Relaxed structures: amorphous Ge21Sb11Se68

A learned potential made each cell by melting and quenching, and DFT then relaxed it at 0 K.

A cell of the glass, with its volume free (Ge21Sb10Se67), relaxed in r2SCAN+rVV10:
98
Lattice="14.4564 0 0 0 14.4564 0 0 0 14.4564" pbc="T T T"
Ge 11.245 0.949 0.01
Se 12.183 3.138 0.254
Se 8.375 4.202 0.333
Se 4.023 8.331 0.303
Se 7.634 8.01 0.609
Se 11.013 10.033 0.614
Se 0.246 8.144 0.835
Sb 2.959 14.208 1.402
Sb 14.107 5.691 1.525
Se 6.991 11.737 1.467
Sb 10.047 7.834 1.564
Se 5.517 5.02 1.833
Se 11.688 14.434 2.143
Se 9.584 13.249 2.166
Se 1.844 4.385 2.272
Ge 7.116 9.528 2.331
Se 3.325 11.836 2.418
Se 5.204 0.529 2.498
Se 0.924 0.638 2.842
Sb 10.906 11.133 2.976
Ge 5.48 12.713 3.074
Se 14.34 11.583 3.23
Se 5.213 9.015 3.592
Se 12.638 8.575 3.733
Se 9.085 9.269 3.733
Sb 4.452 6.456 3.769
Se 8.339 2.165 3.907
Se 13.22 6.292 3.961
Se 10.303 3.482 4.137
Ge 1.437 3.824 4.517
Ge 0.507 13.464 4.531
Se 8.869 0.107 4.813
Ge 14.334 9.845 4.878
Se 13.612 3.384 5.04
Se 6.352 5.357 5.219
Se 1.791 8.691 5.203
Se 5.979 12.413 5.315
Se 2.888 2.151 5.38
Sb 3.565 11.144 5.565
Se 13.041 14.362 5.634
Se 2.068 5.584 6.013
Se 10.079 11.695 6.045
Se 10.159 6.706 6.178
Se 2.053 13.16 6.27
Sb 9.554 4.167 6.537
Se 7.245 9.231 6.663
Ge 12.263 12.428 6.766
Se 13.653 10.564 7.073
Se 8.475 0.624 7.221
Ge 2.726 3.642 7.222
Ge 13.597 4.301 7.289
Ge 5.64 5.648 7.471
Se 13.159 6.702 7.604
Se 4.064 7.385 7.754
Ge 8.657 7.668 7.752
Ge 9.427 13.033 7.92
Se 11.549 3.359 8.093
Ge 5.458 9.222 8.23
Se 3.979 11.028 8.171
Se 0.671 7.636 8.424
Se 4.702 3.725 8.521
Se 0.839 3.332 8.67
Se 7.553 5.884 8.889
Se 11.569 13.122 8.955
Se 9.954 8.885 9.331
Se 7.657 12.227 9.258
Se 0.379 14.125 9.972
Se 3.933 0.795 10.209
Ge 8.172 10.135 10.325
Se 6.092 9.035 10.492
Sb 11.52 5.918 10.807
Ge 0.195 7.576 10.756
Se 7.256 2.633 11.016
Se 13.864 11.14 11.148
Se 10.445 3.6 11.337
Sb 13.686 1.555 11.404
Se 13.994 5.39 11.446
Ge 2.166 14.35 11.51
Se 2.22 8.407 11.61
Se 12.955 9.029 11.637
Sb 8.936 14.187 11.774
Ge 5.595 1.126 11.876
Se 10.243 11.998 12.341
Se 5.953 5.962 12.438
Se 2.769 12.194 12.387
Se 6.493 13.481 12.479
Se 8.599 10.35 12.627
Se 12.275 14.219 12.674
Se 1.273 1.489 13.031
Ge 6.76 3.827 13.027
Se 0.611 11.7 13.127
Se 11.024 6.584 13.406
Ge 10.414 4.302 13.596
Se 2.439 5.22 13.673
Se 4.983 2.427 13.795
Ge 1.986 7.559 13.804
Se 8.933 0.875 14.123
Ge 4.583 6.074 14.376

A cell of the glass, with its volume free (Ge21Sb12Se69), relaxed in r2SCAN+rVV10:
102
Lattice="14.6254 0 0 0 14.6254 0 0 0 14.6254" pbc="T T T"
Se 6.628 8.13 0.164
Se 4.499 0.538 0.266
Sb 6.655 2.029 0.351
Se 4.148 5.344 0.394
Se 1.466 2.006 0.497
Se 13.96 10.687 1.103
Se 7.84 14.43 1.143
Sb 8.228 6.322 1.179
Ge 2.586 6.875 1.272
Sb 1.892 10.894 1.647
Se 5.156 11.167 1.759
Se 12.861 0.833 1.943
Se 10.238 7.78 1.926
Se 0.715 5.653 2.027
Ge 5.619 8.859 2.146
Se 9.05 11.419 2.247
Se 6.622 3.279 2.701
Se 9.056 0.517 3.034
Se 3.663 7.83 3.143
Se 1.324 12.962 3.116
Se 10.954 3.949 3.23
Ge 9.154 9.335 3.324
Sb 13.269 2.751 3.652
Sb 3.608 2.309 3.83
Se 12.238 12.785 3.856
Se 5.166 0.179 4.107
Ge 7.181 1.442 4.135
Se 6.965 8.605 4.078
Se 0.091 9.562 4.641
Sb 9.78 12.267 4.619
Se 1.515 1.107 4.827
Sb 11.116 5.893 4.921
Se 7.833 5.383 5.029
Se 13.74 5.849 5.142
Ge 1.114 11.681 5.084
Se 10.4 9.764 5.246
Se 3.418 11.281 5.643
Se 12.574 1.58 5.924
Ge 12.802 13.842 5.868
Se 6.742 11.353 6.023
Se 3.973 3.395 6.19
Se 8.132 1.669 6.323
Se 2.487 6.852 6.283
Ge 0.715 8.44 6.648
Ge 8.667 3.957 6.717
Sb 1.475 2.804 6.831
Se 0.191 12.987 6.839
Sb 6.451 6.43 7.038
Se 10.945 4.413 7.107
Se 6.768 13.451 7.067
Se 13.546 6.967 7.238
Sb 4.207 14.151 7.251
Se 10.934 13.354 7.371
Se 8.276 8.137 7.722
Ge 3.225 10.7 7.948
Ge 6.832 9.967 7.992
Se 1.976 5.74 8.32
Se 4.742 8.967 8.522
Se 7.386 4.582 8.624
Se 1.128 9.783 8.551
Se 4.992 1.436 8.93
Se 12.08 10.255 8.94
Se 3.493 12.613 9.279
Se 4.053 5.444 9.429
Ge 11.92 12.575 9.411
Se 7.58 11.402 9.706
Se 13.904 13.825 9.725
Sb 9.208 0.212 9.807
Sb 2.114 2.355 9.823
Se 14.133 2.992 10.049
Se 10.582 6.482 10.082
Se 10.894 2.129 10.171
Se 12.827 6.926 10.593
Se 5.704 0.142 10.803
Ge 12.962 1.136 10.821
Ge 12.502 9.239 11.044
Se 10.469 13.027 11.215
Se 3.982 6.868 11.288
Se 2.044 0.344 11.522
Se 7.614 1.327 11.518
Se 7.323 7.784 11.543
Ge 6.99 10.135 11.615
Se 14.423 10.228 11.978
Ge 9.596 7.414 12.05
Se 4.427 3.213 12.24
Se 4.656 10.078 12.204
Se 0.955 4.83 12.547
Se 10.696 9.441 12.628
Ge 3.273 5.185 12.849
Se 12.943 0.286 13.074
Ge 2.998 1.591 13.326
Se 8.034 11.374 13.358
Se 6.397 13.085 13.414
Se 9.432 5.602 13.612
Ge 4.642 11.573 14.046
Se 2.121 8.364 14.081
Ge 14.431 9.093 14.091
Se 2.403 12.336 14.124
Se 12.904 7.32 14.23
Se 12.601 3.918 14.32
Ge 14.353 5.472 14.476
Ge 13.76 1.872 14.612

A cell of the glass, with its volume free (Ge21Sb10Se67), relaxed in r2SCAN+rVV10:
98
Lattice="14.4554 0 0 0 14.4554 0 0 0 14.4554" pbc="T T T"
Se 6.675 0.097 0.116
Se 6.676 8.254 0.09
Ge 5.813 2.305 0.338
Ge 11.788 0.055 0.397
Se 9.202 10.78 0.353
Se 13.483 1.662 0.483
Ge 9.158 8.202 0.574
Se 3.526 2.44 0.901
Se 12.881 12.429 0.938
Ge 9.211 2.725 1.306
Se 12.003 5.158 1.296
Sb 6.386 10.309 1.549
Se 1.704 6.446 1.607
Se 12.177 8.801 1.616
Se 3.691 9.664 1.66
Ge 11.133 10.935 1.68
Se 10.164 0.624 2.08
Se 2.083 13.284 2.061
Se 7.023 2.958 2.262
Se 9.99 4.711 2.359
Sb 3.777 0.702 2.823
Sb 13.94 4.166 2.822
Ge 3.403 7.61 2.817
Se 5.14 6.035 3.242
Se 7.515 13.494 3.235
Se 7.122 9.157 3.812
Sb 2.563 11.414 3.881
Se 10.844 11.622 3.915
Se 0.163 10.473 3.957
Sb 13.223 12.681 3.965
Se 5.488 12.601 4.092
Se 2.365 2.353 4.192
Se 12.445 2.534 4.231
Se 13.966 5.737 4.925
Se 2.767 8.066 5.06
Sb 0.468 0.892 5.181
Se 9.974 6.48 5.219
Ge 6.488 10.822 5.373
Ge 4.531 6.477 5.5
Ge 8.064 13.835 5.517
Se 10.094 0.57 5.711
Se 10.067 8.657 6.015
Se 2.259 13.268 5.969
Ge 13.157 3.866 6.111
Se 12.372 9.133 6.118
Se 7.885 3.748 6.392
Se 3.579 4.556 6.481
Se 6.561 7.243 6.503
Se 6.257 0.511 6.575
Se 8.343 11.704 6.577
Se 12.91 13.254 6.698
Se 4.738 10.395 6.911
Se 0.338 2.54 7.221
Ge 9.642 5.155 7.186
Ge 0.545 12.662 7.582
Ge 7.747 1.884 7.824
Se 11.645 4.085 7.927
Se 9.798 0.688 8.038
Ge 12.569 9.825 8.371
Se 0.429 10.493 8.547
Ge 3.424 5.566 8.622
Se 3.232 7.907 8.58
Ge 6.728 6.832 8.842
Se 1.729 14.212 8.968
Se 11.128 11.565 9.147
Se 9.038 6.321 9.155
Sb 5.85 10.976 9.219
Se 12.63 0.611 9.745
Se 12.319 7.899 9.719
Se 1.463 5.024 9.813
Se 5.468 5.036 9.775
Se 9.35 10.194 9.953
Se 3.363 10.93 10.024
Se 6.997 2.179 10.071
Se 6.5 8.654 10.358
Sb 1.549 7.56 10.547
Ge 0.291 0.308 10.735
Se 7.757 14.435 10.667
Ge 10.84 8.922 11.33
Se 11.497 1.589 11.518
Se 1.144 2.205 11.844
Se 3.953 14.401 11.83
Se 12.173 10.565 12.431
Sb 3.583 11.845 12.411
Se 0.306 13.063 12.404
Ge 6.185 13.88 12.354
Se 3.287 7.341 12.53
Se 6.243 11.506 12.54
Se 10.086 7.288 12.799
Se 10.583 14.293 12.798
Se 5.743 3.779 12.962
Se 7.882 4.794 13.202
Se 13.862 6.892 13.201
Se 9.207 2.877 13.367
Sb 1.241 0.573 13.884
Ge 13.203 9.081 13.928
Ge 1.523 7.682 14.042
Se 0.923 9.967 14.315

A cell of the glass, with its volume free (Ge21Sb12Se69), relaxed in r2SCAN+rVV10:
102
Lattice="14.5858 0 0 0 14.5858 0 0 0 14.5858" pbc="T T T"
Ge 2.585 0.051 0.435
Se 5.981 6.765 0.411
Se 9.565 5.458 0.501
Se 3.094 9.826 0.542
Se 0.359 13.88 0.586
Se 0.723 9.801 0.927
Se 6.422 12.252 1.101
Ge 6.811 8.863 1.275
Se 6.64 3.164 1.406
Se 12.679 7.552 1.445
Ge 7.502 5.379 1.614
Se 12.463 11.347 1.805
Se 9.05 8.93 1.916
Se 0.737 3.188 2.042
Se 11.129 2.141 2.236
Sb 3.378 3.258 2.206
Sb 11.452 5.4 2.333
Sb 0.37 11.938 2.313
Se 3.805 0.564 2.373
Sb 10.739 14.186 2.419
Se 7.963 14.52 2.474
Se 3.425 6.533 2.639
Se 14.237 6.8 3.079
Ge 7.692 2.105 3.297
Se 5.791 9.427 3.346
Se 7.354 5.823 3.925
Ge 5.378 7.151 3.868
Se 9.81 3.026 3.966
Ge 0.983 2.514 4.282
Se 10.68 6.595 4.583
Se 1.078 0.187 4.732
Se 3.126 3.369 4.827
Ge 12.825 7.504 4.848
Se 2.023 9.281 4.837
Sb 2.302 6.685 5.015
Se 12.67 9.891 4.953
Se 11.838 14.049 5.063
Sb 6.093 13.979 5.302
Se 6.527 1.99 5.357
Se 13.727 3.112 5.665
Ge 13.625 0.712 5.821
Se 8.526 13.24 6.028
Se 4.683 6.837 6.074
Se 8.956 9.339 6.104
Se 5.63 10.652 6.564
Ge 11.206 9.704 6.796
Se 13.803 6.888 6.928
Ge 7.881 11.247 7.092
Se 2.081 12.2 7.101
Sb 1.064 9.787 7.185
Se 5.1 14.323 7.701
Se 11.601 11.846 7.75
Ge 4.289 12.122 7.899
Se 13.568 0.038 8.145
Se 4.898 4.136 8.135
Se 8.612 5.297 8.068
Se 11.931 7.797 8.142
Sb 10.377 0.706 8.365
Se 2.943 8.403 8.383
Se 11.489 3.042 8.773
Se 1.407 3.304 8.77
Ge 6.531 5.52 9.169
Sb 9.04 7.59 9.213
Se 6.439 7.906 9.173
Se 8.065 1.398 9.395
Se 8.149 11.192 9.505
Ge 0.301 1.377 9.655
Ge 10.442 11.742 9.82
Se 4.438 11.564 10.21
Se 1.687 14.154 10.308
Ge 4.556 3.47 10.4
Ge 3.219 9.524 10.407
Se 13.86 5.689 10.537
Se 10.819 13.996 10.737
Se 10.512 3.732 10.795
Se 2.268 4.076 10.828
Se 5.111 1.229 10.956
Se 11.664 10.261 11.31
Ge 8.505 0.268 11.418
Se 6.309 4.718 11.408
Ge 12.743 3.921 11.629
Se 9.388 6.611 11.632
Se 13.674 1.733 11.657
Se 1.227 9.741 11.705
Se 4.49 8.117 11.852
Se 7.048 13.077 11.942
Ge 3.103 0.495 11.96
Se 13.173 11.71 12.332
Se 8.289 8.562 12.529
Sb 13.78 6.936 12.869
Ge 2.595 8.5 13.232
Se 8.586 1.485 13.362
Se 3.68 13.225 13.379
Se 2.283 1.98 13.627
Se 12.842 4.717 13.869
Se 1.544 6.462 13.881
Se 9.687 11.687 14.074
Sb 6.441 14.438 14.096
Sb 10.194 9.135 14.166
Se 6.133 10.421 14.189
Ge 11.913 12.359 14.283
Se 11.736 0.091 14.524

A cell of the glass, with its volume free (Ge21Sb10Se67), relaxed in r2SCAN+rVV10:
98
Lattice="14.4858 0 0 0 14.4858 0 0 0 14.4858" pbc="T T T"
Se 10.769 4.973 0
Se 1.438 4.762 0.164
Se 8.959 8.637 0.223
Ge 8.839 6.281 0.328
Se 7.722 12.362 0.254
Se 4.061 8.041 0.42
Ge 9.74 13.65 0.444
Se 5.364 0.72 0.731
Se 0.729 8.443 1.399
Sb 7.25 3.372 1.6
Ge 1.593 12.704 1.571
Se 13.039 1.905 1.683
Se 3.346 11.341 1.739
Sb 2.428 6.547 1.859
Se 13.808 11.968 2.147
Se 4.818 3.988 2.412
Se 8.194 5.684 2.506
Sb 13.336 4.358 2.624
Se 10.334 13.407 2.709
Se 11.671 7.683 2.858
Se 2.012 0.007 3.149
Ge 0.026 1.269 3.396
Se 6.326 12.905 3.482
Sb 13.99 8.691 3.686
Ge 8.345 14.182 3.706
Se 8.047 2.088 3.799
Se 5.481 8.088 4.047
Se 0.792 3.377 4.096
Se 11.403 4.178 4.473
Se 0.872 6.648 4.524
Sb 14.303 12.347 4.663
Sb 4.931 3.034 4.807
Ge 11.189 6.495 4.836
Se 13.165 0.182 5.056
Se 3.358 10.961 5.194
Se 6.883 4.804 5.389
Se 12.098 11.194 5.42
Ge 5.062 6.458 5.718
Se 3.343 4.892 5.812
Ge 6.639 12.916 5.848
Se 9.086 7.131 5.88
Ge 5.121 9.53 5.925
Se 8.872 13.689 5.978
Se 14.229 5.824 6.543
Se 12.519 7.388 6.638
Se 5.021 14.441 6.739
Se 6.855 10.792 6.889
Sb 13.198 2.371 7.263
Ge 2.509 11.236 7.385
Se 1.16 13.206 7.52
Se 4.94 7.842 7.616
Se 8.278 2.08 7.677
Se 1.272 2.642 7.688
Ge 7.638 4.334 7.663
Se 1.179 9.298 7.748
Se 9.54 5.78 7.757
Sb 12.562 11.445 7.965
Se 10.375 10.007 8.131
Ge 6.237 1.104 8.442
Se 11.293 13.726 8.382
Se 4.687 2.877 8.948
Se 12.856 4.47 8.955
Se 13.076 0.57 9.163
Se 6.031 4.776 9.335
Se 1.712 6.128 9.33
Se 3.87 11.635 9.293
Ge 1.9 12.905 9.782
Sb 0.663 3.828 9.946
Se 6.679 13.821 9.929
Ge 0.864 9.526 10.104
Ge 10.296 9.521 10.416
Se 13.532 8.019 10.53
Se 2.245 0.54 10.733
Se 9.2 7.429 10.86
Se 0.245 11.673 10.962
Se 9.777 3.129 11.052
Ge 2.195 6.639 11.577
Se 2.612 8.967 11.611
Se 8.899 10.969 11.678
Se 11.289 13.811 11.736
Se 7.569 0.507 11.782
Se 12.236 9.548 11.783
Sb 11.533 4.865 11.949
Se 4.059 5.293 12.094
Se 5.874 8.844 12.078
Ge 10.961 1.602 12.431
Ge 8.181 8.86 12.483
Se 4.539 12.554 12.728
Se 12.956 2.831 12.795
Ge 2.933 14.302 12.917
Se 0.353 6.097 13.052
Se 7.215 5.385 13.308
Ge 5.326 6.873 13.318
Ge 6.353 13.858 13.512
Se 3.957 1.831 13.707
Se 11.748 12.964 13.874
Se 0.919 13.713 13.97
Se 9.454 1.439 14.341

A cell of the glass, with its volume free (Ge21Sb12Se69), relaxed in r2SCAN+rVV10:
102
Lattice="14.7416 0 0 0 14.7416 0 0 0 14.7416" pbc="T T T"
Se 5.486 10.495 0.17
Se 2.112 13.076 0.186
Ge 7.988 0.45 0.633
Ge 14.526 4.582 0.629
Se 9.964 5.861 0.603
Sb 11.888 1.747 1.139
Se 14.044 6.911 1.145
Sb 1.516 10.67 1.245
Se 6.176 6.504 1.253
Se 1.521 7.634 1.445
Ge 5.533 4.243 1.594
Se 10.681 9.353 1.855
Se 13.72 10.841 1.877
Se 5.406 11.793 2.117
Se 8.479 8.918 2.541
Se 14.31 3.168 2.568
Se 3.417 3.718 2.573
Sb 8.387 6.283 2.592
Sb 7.975 12.25 2.68
Se 11.544 14.313 2.709
Se 7.91 0.071 2.963
Se 0.795 14.375 3.016
Se 10.695 3.114 3.177
Se 6.885 3.154 3.19
Sb 12.456 4.939 3.477
Se 4.208 7.747 3.793
Ge 1.886 7.933 3.826
Ge 13.414 14.162 4.099
Ge 4.775 2.594 4.192
Ge 13.819 10.419 4.182
Se 4.348 0.23 4.277
Se 0.805 6.064 4.742
Se 12.429 8.561 4.819
Se 1.344 10.029 4.845
Ge 2.071 0.424 4.879
Se 7.024 12.193 5.231
Se 1.548 2.711 5.311
Se 12.832 12.208 5.354
Sb 4.74 9.569 5.642
Se 13.141 1.147 5.718
Ge 13.789 7.036 6.012
Se 12.478 5.048 6.127
Se 5.177 3.578 6.321
Se 10.1 14.533 6.368
Se 6.892 8.397 6.538
Se 1.56 13.617 6.649
Ge 8.257 13.194 6.992
Se 10.162 10.32 7.093
Ge 14.436 0.138 7.447
Ge 2.078 2.843 7.627
Se 3.395 8.471 7.615
Se 4.293 2.036 7.83
Se 1.931 5.204 7.935
Se 14.047 10.134 8.03
Se 14.64 7.87 8.117
Se 6.788 14.729 8.111
Se 8.274 2.817 8.179
Ge 5.553 7.864 8.409
Se 4.752 11.559 8.362
Ge 11.041 0.384 8.522
Se 8.634 11.41 8.509
Se 12.016 2.539 8.641
Ge 11.785 9.838 8.785
Se 12.944 13.633 8.807
Se 0.557 1.682 9.018
Se 5.759 5.61 9.147
Se 11.662 7.481 9.139
Sb 10.141 4.293 9.157
Sb 2.558 12.324 9.575
Ge 5.644 13.324 9.62
Se 9.395 7.751 9.856
Ge 2.074 5.222 10.291
Se 3.724 14.556 10.292
Sb 8.055 1.722 10.506
Se 6.154 8.913 10.476
Se 9.893 14.578 10.48
Se 11.31 10.94 10.837
Se 2.707 7.37 11.007
Se 3.584 3.614 11.216
Se 0.051 4.414 11.311
Se 7.1 12.62 11.364
Sb 5.231 6.67 11.452
Se 0.002 13.027 11.483
Se 9.46 3.708 11.553
Ge 10.236 8.983 11.697
Se 3.38 11.129 11.76
Sb 14.038 0.674 12.379
Ge 1.719 3.394 12.685
Se 11.927 7.825 12.924
Ge 1.502 11.953 12.977
Se 8.59 9.248 13.393
Sb 5.621 12.74 13.523
Se 1.523 1.243 13.581
Se 0.555 9.926 13.71
Se 6.068 3.491 14.149
Se 12.755 3.694 14.064
Se 5.864 1.18 14.458
Se 9.629 1.913 14.505
Se 2.015 4.83 14.543
Se 8.17 12.976 14.507
Ge 10.291 8.082 14.605
Se 13.045 14.497 14.567
